Relaxed crystal structures

KNaH2 (P4/mmm), relaxed in r2SCAN:
{"group": "P4/mmm", "cell": {"a": 4.538, "c": 3.669}, "sites": [["K", "1a", 0, 0, 0], ["Na", "1d", 0.5, 0.5, 0.5], ["H", "2e", 0, 0.5, 0.5]]}

NaMgH2 (P4/mmm), relaxed in r2SCAN:
{"group": "P4/mmm", "cell": {"a": 3.888, "c": 3.666}, "sites": [["Na", "1a", 0, 0, 0], ["Mg", "1d", 0.5, 0.5, 0.5], ["H", "2e", 0, 0.5, 0.5]]}

LiFeH2 (P4/mmm), relaxed in r2SCAN:
{"group": "P4/mmm", "cell": {"a": 3.355, "c": 2.758}, "sites": [["Li", "1a", 0, 0, 0], ["Fe", "1d", 0.5, 0.5, 0.5], ["H", "2e", 0, 0.5, 0.5]]}

LiVH2 (P4/mmm), relaxed in r2SCAN:
{"group": "P4/mmm", "cell": {"a": 3.589, "c": 2.858}, "sites": [["Li", "1a", 0, 0, 0], ["V", "1d", 0.5, 0.5, 0.5], ["H", "2e", 0, 0.5, 0.5]]}

LiVH2 (P4/mmm), no spin, relaxed in r2SCAN:
{"group": "P4/mmm", "cell": {"a": 3.523, "c": 2.609}, "sites": [["Li", "1a", 0, 0, 0], ["V", "1d", 0.5, 0.5, 0.5], ["H", "2e", 0, 0.5, 0.5]]}

LiCrH2 (P4/mmm), relaxed in r2SCAN:
{"group": "P4/mmm", "cell": {"a": 3.542, "c": 3.051}, "sites": [["Li", "1a", 0, 0, 0], ["Cr", "1d", 0.5, 0.5, 0.5], ["H", "2e", 0, 0.5, 0.5]]}

LiBeH2 (P4/mmm), relaxed in r2SCAN:
{"group": "P4/mmm", "cell": {"a": 3.161, "c": 2.81}, "sites": [["Li", "1a", 0, 0, 0], ["Be", "1d", 0.5, 0.5, 0.5], ["H", "2e", 0, 0.5, 0.5]]}
